Relaxed structures: R-3m RbLuSe2(10-14) on P4mm BaTiO3(210)

1 cell of RbLuSe2(10-14) on 1 of BaTiO3(210), with [1-210] along [001]; the film is strained by −1.8% and −3.4% in the plane and +1.2% along its normal. The learned potential PET-MAD placed the film on the substrate, for up to three pairs of terminations. DFT then relaxed up to 6 Å on each side of the interface, with the rest of the substrate held and the rest of the film rigid, and the same atoms of each slab alone.

The interface (11 Ba, 6 Lu, 33 O, 6 Rb, 12 Se and 11 Ti atoms), relaxed in r2SCAN+rVV10:
79
Lattice="4.0379 0 0 0 8.891 0 0 0 50.4" pbc="T T F"
O 1.963 1.147 6.717
Ba 4.011 5.435 6.85
O 3.969 2.899 7.506
O 1.975 7.042 7.571
Ti 2.055 2.573 7.694
Ba 0.012 0.02 8.149
O 1.955 4.552 8.305
Ti 2.047 6.312 9.281
O 3.962 6.265 9.313
O 1.974 1.81 9.356
O 1.954 8.04 10.199
Ba 0.009 3.605 10.251
Ti 2.115 0.859 11.117
O 3.939 0.886 11.079
O 1.971 5.321 11.118
O 1.974 2.667 11.988
Ba 0.013 7.113 11.988
O 1.974 0 12.877
Ti 2.087 4.446 12.877
O 3.953 4.446 12.877
Ba 0.013 1.778 13.766
O 1.974 6.224 13.766
O 1.974 3.556 14.655
Ti 2.087 8.002 14.655
O 3.953 8.002 14.655
O 1.974 0.889 15.544
Ba 0.013 5.335 15.544
Ti 2.087 2.667 16.433
O 3.953 2.667 16.433
O 1.974 7.113 16.433
Ba 0.013 0 17.323
O 1.974 4.446 17.323
O 1.974 1.778 18.212
Ti 2.087 6.224 18.212
O 3.953 6.224 18.212
Ba 0.013 3.556 19.101
O 1.974 8.002 19.101
Ti 2.087 0.889 19.99
O 3.953 0.889 19.99
O 1.974 5.335 19.99
O 1.964 2.714 20.922
Ba 0.01 7.17 20.907
O 1.963 0.073 21.691
Ti 2.093 4.509 21.705
O 3.941 4.427 21.839
Ba 4.034 1.725 22.637
O 1.96 6.176 22.622
O 3.956 8.001 23.476
Ti 2.077 7.943 23.655
O 1.985 3.546 23.828
O 1.983 0.925 24.457
Ba 4.032 5.366 24.509
O 1.976 7.092 25.157
Ti 2.006 2.47 25.288
O 3.998 2.671 25.671
Rb 4.005 7.768 27.006
Se 1.989 4.836 27.27
Lu 4.009 3.087 27.838
Se 1.988 1.216 27.976
Se 4.008 3.329 30.599
Rb 1.989 5.936 30.588
Lu 1.99 1.424 30.837
Se 4.009 8.445 31.029
Se 1.992 1.597 33.596
Rb 4.01 4.124 33.863
Lu 4.009 8.57 33.86
Se 1.988 6.653 34.129
Se 4.011 8.716 36.682
Rb 1.991 2.352 36.95
Lu 1.99 6.797 36.947
Se 4.007 4.88 37.215
Se 1.99 6.948 39.796
Lu 4.006 5.077 40.037
Rb 4.01 0.555 40.12
Se 1.986 3.129 40.164
Lu 1.986 3.136 42.858
Se 4.008 5.094 42.872
Se 4.004 1.397 43.44
Rb 1.991 7.648 43.539

The strained slab of R-3m RbLuSe2(10-14) alone (6 Lu, 6 Rb and 12 Se atoms), relaxed in r2SCAN+rVV10:
24
Lattice="4.0379 0 0 0 8.891 0 0 0 30.24" pbc="T T F"
Rb 4.01 7.907 6.997
Se 1.991 5.251 7.097
Se 1.991 1.581 7.66
Lu 4.01 3.511 7.682
Se 4.01 3.529 10.361
Rb 1.991 6.118 10.425
Lu 1.991 1.595 10.499
Se 4.01 8.63 10.73
Se 1.993 1.784 13.309
Rb 4.01 4.311 13.577
Lu 4.01 8.756 13.574
Se 1.989 6.839 13.843
Se 4.011 0.012 16.396
Rb 1.991 2.538 16.664
Lu 1.99 6.984 16.661
Se 4.008 5.067 16.93
Se 1.99 7.134 19.51
Rb 4.01 0.742 19.834
Lu 4.007 5.264 19.751
Se 1.987 3.315 19.878
Lu 1.987 3.323 22.572
Se 4.009 5.281 22.586
Se 4.004 1.584 23.154
Rb 1.992 7.834 23.253

The interface (11 Ba, 6 Lu, 33 O, 6 Rb, 12 Se and 11 Ti atoms), relaxed in r2SCAN+rVV10:
79
Lattice="4.0379 0 0 0 8.891 0 0 0 50.4" pbc="T T F"
O 3.878 2.6 6.527
Ti 2.057 2.871 6.959
O 1.995 7.292 6.97
Ba 4.03 8.812 7.607
O 1.975 4.438 7.705
O 1.952 1.781 8.36
Ti 2.083 6.333 8.415
O 3.945 6.262 8.64
Ba 0.004 3.646 9.548
O 1.95 8.058 9.518
O 3.93 0.906 10.311
Ti 2.094 0.82 10.448
O 1.968 5.273 10.461
O 1.96 2.625 11.234
Ba 0.011 7.054 11.229
O 1.974 0 12.162
Ti 2.087 4.446 12.162
O 3.953 4.446 12.162
Ba 0.013 1.778 13.051
O 1.974 6.224 13.051
O 1.974 3.556 13.94
Ti 2.087 8.002 13.94
O 3.953 8.002 13.94
O 1.974 0.889 14.829
Ba 0.013 5.335 14.829
Ti 2.087 2.667 15.718
O 3.953 2.667 15.718
O 1.974 7.113 15.718
Ba 0.013 0 16.607
O 1.974 4.446 16.607
O 1.974 1.778 17.496
Ti 2.087 6.224 17.496
O 3.953 6.224 17.496
Ba 0.013 3.556 18.385
O 1.974 8.002 18.385
Ti 2.087 0.889 19.274
O 3.953 0.889 19.274
O 1.974 5.335 19.274
O 1.971 2.692 20.176
Ba 0.012 7.13 20.181
O 1.97 0.045 21.027
Ti 2.121 4.477 21.026
O 3.933 4.451 21.072
Ba 0.014 1.73 21.883
O 1.953 6.209 21.941
O 3.954 7.986 22.83
O 1.961 3.59 22.856
Ti 2.055 7.868 22.866
O 1.937 0.823 23.887
Ba 0.012 5.312 24.19
Ti 2.094 2.662 24.404
O 3.939 2.503 24.511
O 1.972 7.169 24.546
Ba 4.004 8.801 25.375
O 1.922 3.956 25.7
Se 3.962 6.086 27.6
Lu 1.939 4.169 27.755
Se 3.959 2.18 28.166
Rb 1.947 8.494 28.459
Se 1.941 4.292 30.739
Lu 3.96 2.455 31.064
Rb 3.961 6.809 31.146
Se 1.941 0.543 31.434
Se 3.961 2.619 33.927
Lu 1.94 0.701 34.191
Rb 1.941 5.146 34.194
Se 3.958 7.675 34.46
Se 1.942 0.847 37.013
Rb 3.96 3.374 37.281
Lu 3.959 7.819 37.278
Se 1.939 5.902 37.547
Se 3.959 7.97 40.127
Lu 1.938 6.099 40.368
Rb 1.941 1.577 40.451
Se 3.956 4.151 40.495
Lu 3.955 4.159 43.19
Se 1.94 6.116 43.203
Se 1.935 2.419 43.771
Rb 3.961 8.67 43.87
